KInTe (Cmcm)

KInTe was modelled from KInPo (P21/m; itself a constructed crystal) by replacing Po by Te.

We optimised the atoms and lattice with plane-wave PBEsol in VASP, keeping the symmetry. We then ran the hybrid HSE06 (VASP) on the result. For comparison we relaxed it with the machine-learned potential PET-MAD-S 1.6 and r2SCAN (VASP).

Computing times, on virtual CPUs of a shared Intel Xeon server
Method | k-points | One run
PBEsol (VASP) | 6×5×3 | 87 s on 1 CPU
r2SCAN (VASP) | 6×5×3 | 2.8 min on 1 CPU
MVS (VASP) | 6×5×3 | 2.8 min on 1 CPU
HSE06 (VASP) | 3×3×2 | 92 s on 4 CPUs
PET-MAD-S 1.6 | n/a | under 1 s on 1 CPU
One run is the wall time to compute the 6-atom cell from scratch, at fixed geometry with those k-points, plus any analysis of its bands, orbitals and charges, which differs between methods.

Spin-orbit coupling is left out of the properties listed below, though the crystal holds Te.

The crystal is orthorhombic (Cmcm). Its primitive cell in JSON:
{"lattice_angstrom": [[4.3568, 0.0, -0.0061], [0.0, 5.3388, 0.0], [-2.1655, 0.0, 9.2694]], "species": ["K", "K", "In", "In", "Te", "Te"], "fractional": [[0.1715, 0.25, 0.343], [0.8285, 0.75, 0.657], [0.9701, 0.25, 0.9401], [0.0299, 0.75, 0.0599], [0.3638, 0.25, 0.7275], [0.6362, 0.75, 0.2725]]}

Property | PBEsol | HSE06 | PET-MAD-S 1.6 | r2SCAN
Band gap (eV) | 0.00 | 0.44 | n/a | n/a
Formation energy (eV/atom) | −0.640 | n/a | −0.881 | −0.848
Volume per atom (Å³) | 35.92 | n/a | 36.70 | 36.93
Bulk modulus (GPa) | 21 | n/a | 22 | n/a
Shear modulus (GPa) | 12 | n/a | 13 | n/a
Debye temperature from elasticity (K) | 164 | n/a | 172 | n/a
Highest TO phonon at Γ (cm⁻¹) | 177 | n/a | 179 | 182

It has no band gap in PBEsol.

At 0 K, PBEsol finds no imaginary vibration at the zone centre.